Na2MoCl4F2 (C2/m)

Na2MoCl4F2 was modelled from Na2MoF6 (P-31m; itself a constructed crystal) by replacing 66.7% of the F by Cl in an ordered pattern.

Method
We optimised the atoms and lattice with plane-wave r2SCAN in VASP, keeping the symmetry. We then ran the hybrid HSE06 (VASP) on the result. For comparison we relaxed it with PBEsol (GPAW) and the machine-learned potential PET-OMat-S.

Computing times, on virtual CPUs of a shared Intel Xeon server
Method | k-points | One run
r2SCAN (VASP) | 7×7×7 | not given
r2SCAN (GPAW) | 7×7×7 | 12 min on 8 CPUs
PBEsol (GPAW) | 7×7×7 | 3.7 min on 8 CPUs
TM (VASP) | 7×7×7 | not given
HSE06 (VASP) | 4×4×4 | not given
PET-OMat-S | n/a | under 1 s on 1 CPU
PBEsol+DMFT (w2dynamics) | 6×6×6 | not given
One run is the wall time to compute the 9-atom cell from scratch, at fixed geometry with those k-points, plus any analysis of its bands, orbitals and charges, which differs between methods. DMFT's k-points and times are for primitive cells, which can have fewer atoms, and one run covers its bands and all the iterations of its loop.

The cell's proportions changed by 28% as it relaxed. A machine-learned potential finds that this structure, once disturbed, distorts and gains at least 37 meV per atom. The density of states is a broadened average over interpolated bands, and can be 20% or more from the value at the Fermi level itself. The spins were started parallel, and another order may lie lower.

Structure
The crystal is monoclinic (C2/m). Its primitive cell in fractional coordinates:
a, b, c = 6.507, 6.507, 5.568 Å; α, β, γ = 95.62°, 95.62°, 127.18°
Cl 0.3163 0.027 0.2908
Cl 0.6837 0.973 0.7092
Cl 0.027 0.3163 0.2908
Cl 0.973 0.6837 0.7092
F 0.7154 0.7154 0.2303
F 0.2846 0.2846 0.7697
Na 0.3577 0.6423 0
Na 0.6423 0.3577 0
Mo 0 0 0.5

Properties
Property | r2SCAN | HSE06 | PBEsol | PET-OMat-S
Band gap (eV) | 0.08 | 1.43 | 0.00 | n/a
Formation energy (eV/atom) | −1.974 | n/a | −1.738 | n/a
Spin moment per atom (μB) | 0.22 | 0.22 | 0.22 | n/a
Volume per atom (Å³) | 20.36 | n/a | 20.20 | 21.75
Density of states within 0.4 eV of E_F (states/eV per atom) | n/a | n/a | 0.35 | n/a

The r2SCAN gap is so narrow that the bands may be crossed or inverted. Dynamical mean-field theory (PBEsol+DMFT in w2dynamics; U = 3.7 eV and J = 0.53 eV on Mo d; a static U of 4 eV on Cl p and 12 eV on F p) describes the paramagnet at 600 K. Such results depend on U and J, and some true Mott insulators stay metals. The paramagnet is a bad metal, in which d electrons of Mo scatter too strongly to form quasiparticles, so it has no mass enhancement. It has unscreened d moments of up to 1.9 μB.

Stability
At 0 K, PET-OMat-S finds almost no stiffness against one strain.